Relaxed structures: P63/mmc AgCoO2(0001) on Pnma NdGaO3(110)

8 cells of AgCoO2(0001) on 1 of NdGaO3(110), with [1-210] along [001]; the film is strained by −4.2% and −5.0% in the plane and +1.8% along its normal. The learned potential PET-MAD placed the film on the substrate, for up to three pairs of terminations. DFT then relaxed up to 6 Å on each side of the interface, with the rest of the substrate held and the rest of the film rigid, and the same atoms of each slab alone.

The interface (32 Ag, 32 Co, 18 Ga, 18 Nd and 118 O atoms), relaxed in r2SCAN+rVV10:
218
Lattice="5.4229 0 0 0 9.4709 0 0 0 60.48" pbc="T T F"
O 2.626 8.826 7.096
Nd 2.816 1.594 7.461
O 5.228 1.538 7.666
O 3.669 3.821 7.825
Ga 2.734 7.979 8.631
Ga 5.256 3.187 8.659
O 1.597 2.389 9.363
Nd 0.059 0.197 9.632
O 3.882 6.921 9.591
O 3.055 0.134 9.687
O 0.366 4.743 9.67
O 1.235 7.53 9.651
Nd 2.768 4.691 9.768
O 4.287 2.499 10.157
Ga 0.015 6.382 10.64
Ga 2.708 1.701 10.895
O 1.177 0.795 11.63
Nd 2.7 8.044 11.792
O 2.367 3.314 11.923
O 4.204 5.38 11.893
O 1.494 5.946 11.949
O 5.102 7.997 11.902
Nd 5.407 3.243 12.1
O 3.865 0.953 12.294
Ga 0 0.12 13.077
Ga 2.712 4.855 13.077
O 1.566 8.648 13.829
Nd 0.056 6.565 13.998
O 0.434 1.743 14.119
O 3.857 3.662 14.18
O 1.146 4.45 14.212
O 3.145 6.369 14.273
Nd 2.768 1.547 14.395
O 4.277 8.935 14.564
Ga 0 3.257 15.316
Ga 2.712 7.992 15.316
O 1.146 7.05 16.068
Nd 2.655 4.967 16.237
O 2.278 0.145 16.359
O 4.277 2.064 16.419
O 1.566 2.851 16.452
O 4.989 4.77 16.512
Nd 5.367 9.419 16.634
O 3.857 7.336 16.803
Ga 2.712 1.658 17.555
Ga 0 6.394 17.555
O 1.566 5.451 18.308
Nd 0.056 3.369 18.476
O 0.434 8.017 18.598
O 3.857 0.465 18.659
O 1.146 1.253 18.691
O 3.145 3.172 18.752
Nd 2.768 7.821 18.873
O 4.277 5.738 19.042
Ga 0 0.06 19.794
Ga 2.712 4.795 19.794
O 1.146 3.853 20.547
Nd 2.655 1.77 20.716
O 2.278 6.419 20.837
O 4.277 8.338 20.898
O 1.566 9.125 20.93
O 4.989 1.573 20.991
Nd 5.367 6.222 21.113
O 3.857 4.139 21.281
Ga 0 3.203 22.047
Ga 2.716 7.95 22.057
O 1.54 2.246 22.732
Nd 0.038 0.143 22.917
O 0.397 4.855 23.087
O 3.898 6.809 23.148
O 3.134 0.018 23.235
Nd 2.728 4.724 23.237
O 1.178 7.505 23.227
O 4.233 2.528 23.51
Ga 2.663 1.65 24.258
Ga 5.411 6.392 24.432
O 1.117 0.719 24.912
O 2.118 3.316 25.127
Nd 2.662 8.152 25.217
O 4.218 5.137 25.286
Nd 5.247 3.018 25.547
O 1.597 5.992 25.527
O 4.967 7.985 25.501
O 3.823 0.996 25.925
Ga 2.676 4.71 26.272
Ga 0.116 0.128 26.417
O 1.723 8.889 27.242
O 0.534 1.78 27.437
O 3.364 3.61 27.554
Nd 2.651 1.435 28.39
Ag 1.545 7.243 28.514
Ag 0.301 3.546 28.643
Ag 4.381 8.189 28.595
Ag 3.752 5.503 28.673
O 1.411 2.044 30.414
O 4.081 2.036 30.406
O 0.011 9.113 30.435
O 2.772 9.148 30.366
O 0.038 4.433 30.539
O 2.734 4.417 30.517
O 1.39 6.736 30.524
O 4.093 6.761 30.515
Co 1.39 0.46 31.437
Co 4.101 0.459 31.444
Co 0.03 2.814 31.478
Co 2.747 2.826 31.479
Co 1.394 5.189 31.524
Co 4.091 5.192 31.537
Co 0.035 7.572 31.495
Co 2.74 7.579 31.483
O 0.037 1.234 32.457
O 2.742 1.237 32.462
O 1.384 3.597 32.505
O 4.105 3.598 32.503
O 0.034 6.005 32.526
O 2.742 6.017 32.517
O 1.391 8.379 32.475
O 4.097 8.373 32.478
Ag 0.033 1.263 34.62
Ag 2.745 1.263 34.62
Ag 1.389 3.631 34.62
Ag 4.101 3.631 34.62
Ag 0.033 5.998 34.62
Ag 2.745 5.998 34.62
Ag 1.389 8.366 34.62
Ag 4.101 8.366 34.62
O 0.03 1.266 36.74
O 2.741 1.266 36.74
O 1.386 3.633 36.74
O 4.097 3.633 36.74
O 0.03 6.001 36.74
O 2.741 6.001 36.74
O 1.386 8.369 36.74
O 4.097 8.369 36.74
Co 1.385 0.472 37.734
Co 4.097 0.472 37.734
Co 0.03 2.84 37.734
Co 2.741 2.84 37.734
Co 1.385 5.208 37.734
Co 4.097 5.208 37.734
Co 0.03 7.575 37.734
Co 2.741 7.575 37.734
O 1.386 2.046 38.728
O 4.097 2.046 38.728
O 0.03 4.414 38.728
O 2.741 4.414 38.728
O 1.386 6.782 38.728
O 4.097 6.782 38.728
O 0.03 9.15 38.728
O 2.741 9.15 38.728
Ag 1.386 2.05 40.849
Ag 4.098 2.05 40.849
Ag 0.031 4.417 40.849
Ag 2.742 4.417 40.849
Ag 1.386 6.785 40.849
Ag 4.098 6.785 40.849
Ag 0.031 9.153 40.849
Ag 2.742 9.153 40.849
O 1.384 2.048 42.97
O 4.095 2.048 42.97
O 0.028 4.415 42.97
O 2.74 4.415 42.97
O 1.384 6.783 42.97
O 4.095 6.783 42.97
O 0.028 9.151 42.97
O 2.74 9.151 42.97
Co 1.384 0.472 43.963
Co 4.095 0.472 43.963
Co 0.028 2.84 43.963
Co 2.74 2.84 43.963
Co 1.384 5.208 43.963
Co 4.095 5.208 43.963
Co 0.028 7.576 43.963
Co 2.74 7.576 43.963
O 0.029 1.265 44.956
O 2.74 1.265 44.956
O 1.384 3.633 44.956
O 4.096 3.633 44.956
O 0.029 6 44.956
O 2.74 6 44.956
O 1.384 8.368 44.956
O 4.096 8.368 44.956
Ag 0.033 1.263 47.077
Ag 2.745 1.263 47.077
Ag 1.389 3.631 47.077
Ag 4.101 3.631 47.077
Ag 0.033 5.998 47.077
Ag 2.745 5.998 47.077
Ag 1.389 8.366 47.077
Ag 4.101 8.366 47.077
O 0.03 1.269 49.177
O 2.738 1.267 49.182
O 1.382 3.635 49.182
O 4.097 3.636 49.177
O 0.027 6.003 49.182
O 2.741 6.004 49.177
O 1.385 8.372 49.177
O 4.094 8.37 49.182
Co 1.393 0.48 50.191
Co 4.085 0.468 50.178
Co 0.037 2.848 50.191
Co 2.729 2.835 50.178
Co 1.373 5.203 50.178
Co 4.104 5.215 50.191
Co 0.018 7.571 50.178
Co 2.749 7.583 50.191
O 4.094 2.049 51.13
O 1.384 2.05 51.149
O 0.028 4.418 51.149
O 2.738 4.417 51.13
O 1.382 6.784 51.13
O 4.095 6.786 51.149
O 0.027 9.152 51.13
O 2.739 9.153 51.149
Ag 4.065 2.023 53.278
Ag 2.71 4.391 53.278
Ag 1.354 6.759 53.278
Ag 5.421 9.127 53.278

The slab of Pnma NdGaO3(110) alone (18 Ga, 18 Nd and 54 O atoms), relaxed in r2SCAN+rVV10:
90
Lattice="5.4229 0 0 0 9.4709 0 0 0 34.56" pbc="T T F"
O 2.626 8.826 6.818
Nd 2.816 1.594 7.183
O 5.228 1.538 7.387
O 3.669 3.821 7.546
Ga 5.256 3.187 8.381
Ga 2.734 7.979 8.353
O 1.597 2.389 9.084
O 3.882 6.921 9.312
O 3.055 0.134 9.409
Nd 0.059 0.197 9.353
O 0.366 4.743 9.391
O 1.235 7.53 9.372
Nd 2.768 4.691 9.489
O 4.287 2.499 9.879
Ga 0.015 6.382 10.361
Ga 2.708 1.701 10.616
O 1.177 0.795 11.351
Nd 2.7 8.044 11.513
O 2.367 3.314 11.645
O 4.204 5.38 11.614
O 5.102 7.997 11.623
O 1.494 5.946 11.671
Nd 5.407 3.243 11.821
O 3.865 0.953 12.015
Ga 0 0.12 12.798
Ga 2.712 4.855 12.798
O 1.566 8.648 13.55
Nd 0.056 6.565 13.719
O 0.434 1.743 13.84
O 3.857 3.662 13.901
O 1.146 4.45 13.934
O 3.145 6.369 13.994
Nd 2.768 1.547 14.116
O 4.277 8.935 14.285
Ga 0 3.257 15.037
Ga 2.712 7.992 15.037
O 1.146 7.05 15.789
Nd 2.655 4.967 15.958
O 2.278 0.145 16.08
O 4.277 2.064 16.141
O 1.566 2.851 16.173
O 4.989 4.77 16.234
Nd 5.367 9.419 16.355
O 3.857 7.336 16.524
Ga 2.712 1.658 17.276
Ga 0 6.394 17.276
O 1.566 5.451 18.029
Nd 0.056 3.369 18.198
O 0.434 8.017 18.319
O 3.857 0.465 18.38
O 1.146 1.253 18.412
O 3.145 3.172 18.473
Nd 2.768 7.821 18.594
O 4.277 5.738 18.763
Ga 0 0.06 19.516
Ga 2.712 4.795 19.516
O 1.146 3.853 20.268
Nd 2.655 1.77 20.437
O 2.278 6.419 20.558
O 4.277 8.338 20.619
O 4.989 1.573 20.712
O 1.566 9.125 20.651
Nd 5.367 6.222 20.834
O 3.857 4.139 21.003
Ga 5.422 3.209 21.742
Ga 2.713 7.925 21.774
O 1.561 2.308 22.477
Nd 0.03 0.117 22.641
O 0.408 4.812 22.864
O 3.907 6.764 22.853
O 1.17 7.498 22.924
O 3.126 9.465 22.904
Nd 2.749 4.695 23.033
O 4.241 2.547 23.191
Ga 2.705 1.611 23.9
Ga 5.414 6.395 24.155
O 1.119 0.765 24.601
Nd 2.637 8.14 24.967
O 2.277 3.192 25.065
O 4.247 5.136 25.097
O 1.64 5.938 25.149
Nd 5.358 3.049 25.156
O 4.968 8.008 25.16
O 3.818 0.971 25.446
Ga 0.152 0.087 26.121
Ga 2.71 4.808 26.128
O 1.741 8.943 26.921
O 0.237 1.761 27.096
Nd 2.575 1.702 27.284
O 2.846 3.925 27.636

The strained slab of P63/mmc AgCoO2(0001) alone (32 Ag, 32 Co and 64 O atoms), relaxed in r2SCAN+rVV10:
128
Lattice="5.4229 0 0 0 9.4709 0 0 0 38.4" pbc="T T F"
Ag 2.734 4.643 6.741
Ag 0.031 5.952 6.987
Ag 0.031 3.141 7.063
Ag 2.748 7.399 7.051
O 2.755 9.138 8.837
O 1.382 2.105 8.851
O 4.128 2.104 8.851
O 2.755 4.447 8.937
O 1.39 6.799 8.909
O 4.12 6.799 8.908
O 0.044 9.17 8.891
O 0.044 4.458 8.959
Co 1.407 0.499 9.822
Co 4.103 0.499 9.822
Co 0.044 2.852 9.904
Co 2.755 2.85 9.857
Co 1.407 5.24 9.92
Co 4.104 5.24 9.92
Co 0.044 7.631 9.885
Co 2.755 7.616 9.905
O 0.044 1.274 10.871
O 2.755 1.292 10.869
O 1.41 3.648 10.909
O 4.101 3.649 10.909
O 0.044 6.037 10.915
O 2.755 6.038 10.923
O 1.403 8.418 10.889
O 4.107 8.418 10.889
Ag 0.04 1.289 13.019
Ag 2.751 1.289 13.019
Ag 1.395 3.657 13.019
Ag 4.107 3.657 13.019
Ag 0.04 6.024 13.019
Ag 2.751 6.024 13.019
Ag 1.395 8.392 13.019
Ag 4.107 8.392 13.019
O 0.036 1.292 15.139
O 2.748 1.292 15.139
O 1.392 3.659 15.139
O 4.104 3.659 15.139
O 0.036 6.027 15.139
O 2.748 6.027 15.139
O 1.392 8.395 15.139
O 4.104 8.395 15.139
Co 1.392 0.498 16.133
Co 4.103 0.498 16.133
Co 0.036 2.866 16.133
Co 2.748 2.866 16.133
Co 1.392 5.234 16.133
Co 4.103 5.234 16.133
Co 0.036 7.602 16.133
Co 2.748 7.602 16.133
O 1.392 2.073 17.126
O 4.104 2.073 17.126
O 0.036 4.441 17.126
O 2.748 4.441 17.126
O 1.392 6.808 17.126
O 4.104 6.808 17.126
O 0.036 9.176 17.126
O 2.748 9.176 17.126
Ag 1.393 2.076 19.248
Ag 4.104 2.076 19.248
Ag 0.037 4.444 19.248
Ag 2.748 4.444 19.248
Ag 1.393 6.811 19.248
Ag 4.104 6.811 19.248
Ag 0.037 9.179 19.248
Ag 2.748 9.179 19.248
O 1.39 2.074 21.369
O 4.102 2.074 21.369
O 0.035 4.442 21.369
O 2.746 4.442 21.369
O 1.39 6.809 21.369
O 4.102 6.809 21.369
O 0.035 9.177 21.369
O 2.746 9.177 21.369
Co 1.39 0.499 22.362
Co 4.102 0.499 22.362
Co 0.035 2.866 22.362
Co 2.746 2.866 22.362
Co 1.39 5.234 22.362
Co 4.102 5.234 22.362
Co 0.035 7.602 22.362
Co 2.746 7.602 22.362
O 0.035 1.291 23.354
O 2.746 1.291 23.354
O 1.391 3.659 23.354
O 4.102 3.659 23.354
O 0.035 6.027 23.354
O 2.746 6.027 23.354
O 1.391 8.395 23.354
O 4.102 8.395 23.354
Ag 0.04 1.289 25.475
Ag 2.751 1.289 25.475
Ag 1.395 3.657 25.475
Ag 4.107 3.657 25.475
Ag 0.04 6.024 25.475
Ag 2.751 6.024 25.475
Ag 1.395 8.392 25.475
Ag 4.107 8.392 25.475
O 0.036 1.295 27.575
O 2.745 1.294 27.581
O 1.389 3.661 27.581
O 4.103 3.663 27.575
O 0.033 6.029 27.581
O 2.748 6.03 27.575
O 1.392 8.398 27.575
O 4.1 8.397 27.581
Co 1.4 0.506 28.589
Co 4.091 0.494 28.576
Co 0.044 2.874 28.589
Co 2.736 2.862 28.576
Co 1.38 5.23 28.576
Co 4.111 5.242 28.589
Co 0.024 7.597 28.576
Co 2.755 7.609 28.589
O 1.39 2.076 29.547
O 4.1 2.075 29.529
O 0.034 4.444 29.547
O 2.744 4.443 29.529
O 1.389 6.811 29.529
O 4.101 6.812 29.547
O 0.033 9.178 29.529
O 2.746 9.18 29.547
Ag 4.072 2.05 31.677
Ag 2.716 4.418 31.677
Ag 1.36 6.785 31.677
Ag 0.005 9.153 31.677

The interface (32 Ag, 32 Co, 18 Ga, 18 Nd and 118 O atoms), relaxed in r2SCAN+rVV10:
218
Lattice="5.4229 0 0 0 9.4709 0 0 0 60.48" pbc="T T F"
O 2.312 6.584 7.006
Nd 0.042 6.434 7.1
O 4.404 4.269 7.155
O 4.538 8.523 7.207
Ga 2.928 7.954 8.081
Ga 0.01 3.343 8.281
O 1.423 2.281 8.678
Nd 5.418 0.203 9.076
O 2.991 0.046 9.248
Nd 2.863 4.743 9.199
O 0.522 4.912 9.231
O 1.18 7.604 9.212
O 3.942 6.831 9.272
O 4.207 2.586 9.503
Ga 2.656 1.703 10.263
Ga 0.067 6.441 10.361
O 1.176 0.825 11.148
O 2.341 3.347 11.319
Nd 2.677 8.127 11.284
O 4.272 5.311 11.468
O 1.561 6.011 11.525
O 5.083 8.018 11.492
Nd 5.378 3.17 11.633
O 3.895 1.03 11.757
Ga 0 0.12 12.6
Ga 2.712 4.855 12.6
O 1.566 8.648 13.352
Nd 0.056 6.565 13.521
O 0.434 1.743 13.643
O 3.857 3.662 13.704
O 1.146 4.45 13.736
O 3.145 6.369 13.797
Nd 2.768 1.547 13.918
O 4.277 8.935 14.087
Ga 0 3.257 14.839
Ga 2.712 7.992 14.839
O 1.146 7.05 15.592
Nd 2.655 4.967 15.761
O 2.278 0.145 15.882
O 4.277 2.064 15.943
O 1.566 2.851 15.975
O 4.989 4.77 16.036
Nd 5.367 9.419 16.157
O 3.857 7.336 16.326
Ga 2.712 1.658 17.078
Ga 0 6.394 17.078
O 1.566 5.451 17.831
Nd 0.056 3.369 18
O 0.434 8.017 18.121
O 3.857 0.465 18.182
O 1.146 1.253 18.214
O 3.145 3.172 18.275
Nd 2.768 7.821 18.397
O 4.277 5.738 18.566
Ga 0 0.06 19.318
Ga 2.712 4.795 19.318
O 1.146 3.853 20.07
Nd 2.655 1.77 20.239
O 2.278 6.419 20.361
O 4.277 8.338 20.421
O 4.989 1.573 20.514
O 1.566 9.125 20.454
Nd 5.367 6.222 20.636
O 3.857 4.139 20.805
Ga 0.005 3.198 21.546
Ga 2.697 7.938 21.577
O 1.544 2.245 22.341
Nd 0.042 0.187 22.485
O 0.432 4.824 22.582
O 3.848 6.748 22.674
O 1.109 7.55 22.71
Nd 2.772 4.623 22.823
O 3.123 9.445 22.752
O 4.265 2.543 22.98
Ga 2.755 1.588 23.826
Ga 5.386 6.328 23.801
O 1.18 0.675 24.611
O 2.338 3.237 24.782
O 4.287 5.019 24.843
Nd 2.629 8.092 24.795
O 1.541 5.983 24.869
Nd -0.001 2.947 25.028
O 4.909 7.782 25.116
O 3.997 0.942 25.18
Ga 2.6 4.776 25.884
Ga 0.008 9.453 26.032
O 0.979 4.217 26.827
O 1.408 8.355 26.8
O 3.277 6.063 27.033
Nd 0.116 6.354 27.01
Ag 4.695 0.728 28.422
Ag 0.778 3.23 28.663
Ag 1.893 9.26 28.662
Ag 2.612 5.683 28.923
O 1.812 0.448 30.65
O 4.505 0.474 30.623
O 3.139 2.833 30.644
O 4.489 5.203 30.645
O 0.437 7.551 30.614
O 0.444 2.83 30.665
O 1.781 5.195 30.718
O 3.142 7.562 30.65
Co 0.439 1.251 31.632
Co 3.157 1.264 31.627
Co 4.485 3.626 31.634
Co 0.408 6.001 31.646
Co 1.782 8.34 31.64
Co 4.512 8.355 31.608
Co 1.804 3.61 31.673
Co 3.155 6.003 31.686
O 4.512 2.04 32.645
O 3.152 9.145 32.639
O 0.432 9.159 32.644
O 1.797 2.032 32.659
O 0.424 4.415 32.665
O 3.154 4.413 32.675
O 1.775 6.787 32.671
O 4.505 6.812 32.662
Ag 1.794 2.057 34.777
Ag 4.506 2.057 34.777
Ag 0.439 4.424 34.777
Ag 3.15 4.424 34.777
Ag 1.794 6.792 34.777
Ag 4.506 6.792 34.777
Ag 0.439 9.16 34.777
Ag 3.15 9.16 34.777
O 1.798 2.059 36.897
O 4.509 2.059 36.897
O 0.442 4.427 36.897
O 3.154 4.427 36.897
O 1.798 6.795 36.897
O 4.509 6.795 36.897
O 0.442 9.162 36.897
O 3.154 9.162 36.897
Co 0.442 1.266 37.891
Co 3.154 1.266 37.891
Co 1.798 3.634 37.891
Co 4.51 3.634 37.891
Co 0.442 6.001 37.891
Co 3.154 6.001 37.891
Co 1.798 8.369 37.891
Co 4.51 8.369 37.891
O 1.798 0.473 38.885
O 4.509 0.473 38.885
O 0.442 2.84 38.885
O 3.154 2.84 38.885
O 1.798 5.208 38.885
O 4.509 5.208 38.885
O 0.442 7.576 38.885
O 3.154 7.576 38.885
Ag 1.797 0.476 41.006
Ag 4.509 0.476 41.006
Ag 0.441 2.843 41.006
Ag 3.153 2.843 41.006
Ag 1.797 5.211 41.006
Ag 4.509 5.211 41.006
Ag 0.441 7.579 41.006
Ag 3.153 7.579 41.006
O 1.8 0.474 43.127
O 4.511 0.474 43.127
O 0.444 2.841 43.127
O 3.155 2.841 43.127
O 1.8 5.209 43.127
O 4.511 5.209 43.127
O 0.444 7.577 43.127
O 3.155 7.577 43.127
Co 0.444 1.266 44.12
Co 3.155 1.266 44.12
Co 1.8 3.634 44.12
Co 4.511 3.634 44.12
Co 0.444 6.002 44.12
Co 3.155 6.002 44.12
Co 1.8 8.369 44.12
Co 4.511 8.369 44.12
O 1.799 2.059 45.113
O 4.511 2.059 45.113
O 0.444 4.427 45.113
O 3.155 4.427 45.113
O 1.799 6.794 45.113
O 4.511 6.794 45.113
O 0.444 9.162 45.113
O 3.155 9.162 45.113
Ag 1.794 2.057 47.234
Ag 4.506 2.057 47.234
Ag 0.439 4.424 47.234
Ag 3.15 4.424 47.234
Ag 1.794 6.792 47.234
Ag 4.506 6.792 47.234
Ag 0.439 9.16 47.234
Ag 3.15 9.16 47.234
O 1.798 2.062 49.334
O 4.513 2.061 49.339
O 0.445 4.429 49.339
O 3.154 4.43 49.334
O 1.801 6.796 49.339
O 4.51 6.798 49.334
O 0.442 9.166 49.334
O 3.157 9.164 49.339
Co 0.435 1.274 50.348
Co 3.166 1.262 50.335
Co 1.79 3.642 50.348
Co 4.521 3.629 50.335
Co 0.454 5.997 50.335
Co 3.146 6.009 50.348
Co 1.81 8.365 50.335
Co 4.502 8.377 50.348
O 1.801 0.475 51.287
O 4.511 0.476 51.306
O 0.444 2.844 51.306
O 3.157 2.843 51.287
O 1.8 5.212 51.306
O 4.513 5.21 51.287
O 0.445 7.578 51.287
O 3.155 7.579 51.306
Ag 1.83 0.45 53.435
Ag 3.185 2.817 53.435
Ag 4.541 5.185 53.435
Ag 0.474 7.553 53.435

The slab of Pnma NdGaO3(110) alone (18 Ga, 18 Nd and 54 O atoms), relaxed in r2SCAN+rVV10:
90
Lattice="5.4229 0 0 0 9.4709 0 0 0 33.6" pbc="T T F"
O 2.312 6.584 6.734
Nd 0.042 6.434 6.829
O 4.404 4.269 6.883
O 4.538 8.523 6.935
Ga 2.928 7.954 7.809
Ga 0.01 3.343 8.009
O 1.423 2.281 8.406
Nd 5.418 0.203 8.805
Nd 2.863 4.743 8.927
O 1.18 7.604 8.94
O 2.991 0.046 8.976
O 0.522 4.912 8.96
O 3.942 6.831 9
O 4.207 2.586 9.231
Ga 2.656 1.703 9.991
Ga 0.067 6.441 10.089
O 1.176 0.825 10.876
O 2.341 3.347 11.047
Nd 2.677 8.127 11.012
O 4.272 5.311 11.196
O 5.083 8.018 11.221
O 1.561 6.011 11.253
Nd 5.378 3.17 11.361
O 3.895 1.03 11.485
Ga 0 0.12 12.328
Ga 2.712 4.855 12.328
O 1.566 8.648 13.081
Nd 0.056 6.565 13.249
O 0.434 1.743 13.371
O 3.857 3.662 13.432
O 1.146 4.45 13.464
O 3.145 6.369 13.525
Nd 2.768 1.547 13.646
O 4.277 8.935 13.815
Ga 0 3.257 14.568
Ga 2.712 7.992 14.568
O 1.146 7.05 15.32
Nd 2.655 4.967 15.489
O 2.278 0.145 15.61
O 4.277 2.064 15.671
O 1.566 2.851 15.703
O 4.989 4.77 15.764
Nd 5.367 9.419 15.886
O 3.857 7.336 16.054
Ga 2.712 1.658 16.807
Ga 0 6.394 16.807
O 1.566 5.451 17.559
Nd 0.056 3.369 17.728
O 0.434 8.017 17.849
O 3.857 0.465 17.91
O 1.146 1.253 17.942
O 3.145 3.172 18.003
Nd 2.768 7.821 18.125
O 4.277 5.738 18.294
Ga 0 0.06 19.046
Ga 2.712 4.795 19.046
O 1.146 3.853 19.798
Nd 2.655 1.77 19.967
O 2.278 6.419 20.089
O 4.277 8.338 20.15
O 4.989 1.573 20.243
O 1.566 9.125 20.182
Nd 5.367 6.222 20.364
O 3.857 4.139 20.533
Ga 0.002 3.189 21.277
Ga 2.708 7.928 21.328
O 1.562 2.239 22.068
Nd 0.065 0.181 22.178
O 0.415 4.783 22.328
O 3.844 6.688 22.323
O 1.112 7.544 22.417
Nd 2.759 4.597 22.581
O 3.164 9.409 22.596
O 4.273 2.502 22.749
Ga 5.344 6.324 23.467
Ga 2.781 1.587 23.603
O 1.199 0.678 24.308
O 1.48 5.965 24.54
O 2.356 3.246 24.562
O 4.245 5.082 24.602
O 4.819 7.82 24.643
Nd 2.521 8.02 24.642
Nd 0.013 3.062 24.792
O 4.021 1.075 25.215
Ga 5.389 9.399 25.536
Ga 2.488 4.83 25.735
O 0.891 4.274 26.607
Nd 5.361 6.335 26.622
O 1.037 8.444 26.606
O 3.112 6.246 26.745
